Relaxed structures: R-3m LiPb(11-20) on P63/mmc BN(0001)

5 cells of LiPb(11-20) on 16 of BN(0001), with [1-102] along [11-20]; the film is strained by +0.4% and −1.6% in the plane and +0.9% along its normal. The learned potential PET-MAD placed the film on the substrate, for up to three pairs of terminations. DFT then relaxed up to 6 Å on each side of the interface, with the rest of the substrate held and the rest of the film rigid, and the same atoms of each slab alone.

The interface (96 B, 25 Li, 96 N and 25 Pb atoms), relaxed in r2SCAN+rVV10:
242
Lattice="5.0046 0 0 0 17.3364 0 0 0 44.8" pbc="T T F"
N 1.268 0.723 7.267
N 3.77 0.723 7.267
B 0.017 1.445 7.267
B 2.519 1.445 7.267
N 0.017 2.89 7.267
N 2.519 2.89 7.267
B 1.268 3.612 7.267
B 3.77 3.612 7.267
N 1.268 5.057 7.267
N 3.77 5.057 7.267
B 0.017 5.779 7.267
B 2.519 5.779 7.267
N 0.017 7.224 7.267
N 2.519 7.224 7.267
B 1.268 7.946 7.267
B 3.77 7.946 7.267
N 1.268 9.391 7.267
N 3.77 9.391 7.267
B 0.017 10.113 7.267
B 2.519 10.113 7.267
N 0.017 11.558 7.267
N 2.519 11.558 7.267
B 1.268 12.28 7.267
B 3.77 12.28 7.267
N 1.268 13.725 7.267
N 3.77 13.725 7.267
B 0.017 14.447 7.267
B 2.519 14.447 7.267
N 0.017 15.892 7.267
N 2.519 15.892 7.267
B 1.268 16.614 7.267
B 3.77 16.614 7.267
B 1.242 0.713 10.59
B 3.744 0.713 10.59
N 2.493 1.436 10.59
N 4.995 1.436 10.59
B 2.493 2.88 10.59
B 4.995 2.88 10.59
N 1.241 3.603 10.59
N 3.744 3.603 10.59
B 1.242 5.047 10.59
B 3.744 5.047 10.59
N 2.493 5.77 10.59
N 4.995 5.77 10.59
B 2.493 7.214 10.59
B 4.995 7.214 10.59
N 1.241 7.937 10.59
N 3.744 7.937 10.59
B 1.242 9.381 10.59
B 3.744 9.381 10.59
N 2.493 10.104 10.59
N 4.995 10.104 10.59
B 2.493 11.548 10.59
B 4.995 11.548 10.59
N 1.241 12.271 10.59
N 3.744 12.271 10.59
B 1.242 13.715 10.59
B 3.744 13.715 10.59
N 2.493 14.438 10.59
N 4.995 14.438 10.59
B 2.493 15.882 10.59
B 4.995 15.882 10.59
N 1.241 16.605 10.59
N 3.744 16.605 10.59
N 1.251 0.722 13.959
N 3.753 0.722 13.959
B 0 1.445 13.959
B 2.502 1.445 13.959
N 0 2.889 13.959
N 2.502 2.889 13.959
B 1.251 3.612 13.959
B 3.753 3.612 13.959
N 1.251 5.056 13.959
N 3.753 5.056 13.959
B 0 5.779 13.959
B 2.502 5.779 13.959
N 0 7.223 13.959
N 2.502 7.223 13.959
B 1.251 7.946 13.959
B 3.753 7.946 13.959
N 1.251 9.39 13.959
N 3.753 9.39 13.959
B 0 10.113 13.959
B 2.502 10.113 13.959
N 0 11.558 13.959
N 2.502 11.558 13.959
B 1.251 12.28 13.959
B 3.753 12.28 13.959
N 1.251 13.725 13.959
N 3.753 13.725 13.959
B 0 14.447 13.959
B 2.502 14.447 13.959
N 0 15.892 13.959
N 2.502 15.892 13.959
B 1.251 16.614 13.959
B 3.753 16.614 13.959
B 1.251 0.722 17.195
B 3.753 0.722 17.195
N 0 1.445 17.195
N 2.502 1.445 17.195
B 0 2.889 17.195
B 2.502 2.889 17.195
N 1.251 3.612 17.195
N 3.753 3.612 17.195
B 1.251 5.056 17.195
B 3.753 5.056 17.195
N 0 5.779 17.195
N 2.502 5.779 17.195
B 0 7.223 17.195
B 2.502 7.223 17.195
N 1.251 7.946 17.195
N 3.753 7.946 17.195
B 1.251 9.39 17.195
B 3.753 9.39 17.195
N 0 10.113 17.195
N 2.502 10.113 17.195
B 0 11.558 17.195
B 2.502 11.558 17.195
N 1.251 12.28 17.195
N 3.753 12.28 17.195
B 1.251 13.725 17.195
B 3.753 13.725 17.195
N 0 14.447 17.195
N 2.502 14.447 17.195
B 0 15.892 17.195
B 2.502 15.892 17.195
N 1.251 16.614 17.195
N 3.753 16.614 17.195
N 1.238 0.713 20.522
N 3.741 0.712 20.522
B 2.49 1.435 20.523
B 4.992 1.435 20.523
N 2.489 2.879 20.524
N 4.992 2.879 20.524
B 1.238 3.602 20.526
B 3.741 3.601 20.526
N 1.239 5.047 20.528
N 3.741 5.046 20.528
B 2.49 5.769 20.528
B 4.992 5.769 20.528
N 2.49 7.213 20.528
N 4.992 7.214 20.529
B 1.239 7.936 20.529
B 3.741 7.936 20.529
N 1.239 9.381 20.528
N 3.741 9.38 20.528
B 2.49 10.103 20.528
B 4.992 10.103 20.528
N 2.49 11.548 20.527
N 4.992 11.548 20.527
B 1.239 12.27 20.526
B 3.741 12.27 20.526
N 1.239 13.715 20.525
N 3.741 13.714 20.525
B 2.49 14.437 20.525
B 4.992 14.437 20.524
N 2.489 15.881 20.523
N 4.992 15.882 20.523
B 1.238 16.604 20.523
B 3.74 16.604 20.523
B 1.223 0.698 23.842
B 3.723 0.697 23.842
N 2.473 1.42 23.826
N 4.975 1.42 23.849
B 2.474 2.864 23.832
B 4.977 2.865 23.832
N 1.223 3.586 23.829
N 3.726 3.587 23.83
B 1.225 5.031 23.838
B 3.725 5.031 23.839
N 2.475 5.753 23.83
B 2.474 7.198 23.838
B 4.977 7.2 23.839
N 1.223 7.921 23.833
N 3.725 7.921 23.834
B 1.223 9.365 23.839
B 3.723 9.365 23.841
N 2.473 10.088 23.83
B 2.472 11.532 23.846
B 4.974 11.532 23.85
N 1.22 12.255 23.846
N 3.724 12.255 23.845
B 1.222 13.7 23.837
B 3.722 13.699 23.838
N 2.472 14.422 23.822
N 4.974 14.421 23.842
B 2.471 15.866 23.838
B 4.974 15.866 23.838
N 1.22 16.589 23.841
N 3.723 16.589 23.84
N 4.978 5.755 23.851
N 4.975 10.087 23.857
Pb 2.666 0.604 27.518
Li 0.149 2.329 27.488
Pb 2.653 4.063 27.539
Li 0.151 5.804 27.478
Pb 2.67 7.543 27.529
Li 0.16 9.284 27.491
Pb 2.672 11.008 27.528
Li 0.163 12.741 27.493
Pb 2.674 14.474 27.53
Li 0.161 16.209 27.488
Pb 0.57 0.606 29.959
Li 3.13 2.335 30.045
Pb 0.559 4.071 29.962
Li 3.128 5.806 30.044
Pb 0.566 7.538 29.955
Li 3.133 9.274 30.046
Pb 0.569 11.007 29.961
Li 3.134 12.742 30.047
Pb 0.568 14.476 29.959
Li 3.134 16.211 30.045
Pb 2.697 0.607 32.515
Li 0.194 2.34 32.515
Pb 2.697 4.074 32.515
Li 0.194 5.808 32.515
Pb 2.697 7.541 32.515
Li 0.194 9.275 32.515
Pb 2.697 11.009 32.515
Li 0.194 12.742 32.515
Pb 2.697 14.476 32.515
Li 0.194 16.209 32.515
Li 2.696 2.343 34.966
Li 2.696 5.81 34.966
Li 2.696 9.277 34.966
Li 2.696 12.745 34.966
Li 2.696 16.212 34.966
Pb 0.193 0.608 35.058
Pb 0.193 4.075 35.058
Pb 0.193 7.543 35.058
Pb 0.193 11.01 35.058
Pb 0.193 14.477 35.058
Pb 2.689 0.612 37.509
Li 0.19 2.345 37.521
Pb 2.689 4.08 37.509
Li 0.19 5.813 37.521
Pb 2.689 7.547 37.509
Li 0.19 9.28 37.521
Pb 2.689 11.014 37.509
Li 0.19 12.747 37.521
Pb 2.689 14.481 37.509
Li 0.19 16.215 37.521

The strained slab of R-3m LiPb(11-20) alone (25 Li and 25 Pb atoms), relaxed in r2SCAN+rVV10:
50
Lattice="5.0046 0 0 0 17.3364 0 0 0 23.04" pbc="T T F"
Pb 2.717 0.602 6.534
Li 0.202 2.333 6.509
Pb 2.722 4.07 6.537
Li 0.205 5.805 6.509
Pb 2.723 7.541 6.536
Li 0.204 9.278 6.514
Pb 2.72 11.007 6.535
Li 0.201 12.742 6.513
Pb 2.717 14.475 6.534
Li 0.2 16.208 6.512
Pb 0.615 0.603 8.976
Pb 0.609 4.07 8.972
Pb 0.611 7.537 8.972
Pb 0.616 11.006 8.976
Li 3.167 12.742 9.05
Pb 0.617 14.473 8.975
Li 3.166 16.207 9.05
Li 3.161 2.334 9.05
Li 3.158 5.805 9.052
Li 3.164 9.273 9.051
Pb 2.814 0.605 11.526
Li 0.312 2.338 11.526
Pb 2.814 4.072 11.526
Li 0.312 5.805 11.526
Pb 2.814 7.539 11.526
Li 0.312 9.273 11.526
Pb 2.814 11.006 11.526
Li 0.312 12.74 11.526
Pb 2.814 14.474 11.526
Li 0.312 16.207 11.526
Li 2.814 2.341 13.977
Li 2.814 5.808 13.977
Li 2.814 9.275 13.977
Li 2.814 12.742 13.977
Li 2.814 16.21 13.977
Pb 0.311 0.606 14.07
Pb 0.311 4.073 14.07
Pb 0.311 7.54 14.07
Pb 0.311 11.008 14.07
Pb 0.311 14.475 14.07
Pb 2.806 0.61 16.521
Li 0.307 2.343 16.533
Pb 2.806 4.077 16.521
Li 0.307 5.81 16.533
Pb 2.806 7.545 16.521
Li 0.307 9.278 16.533
Pb 2.806 11.012 16.521
Li 0.307 12.745 16.533
Pb 2.806 14.479 16.521
Li 0.307 16.212 16.533
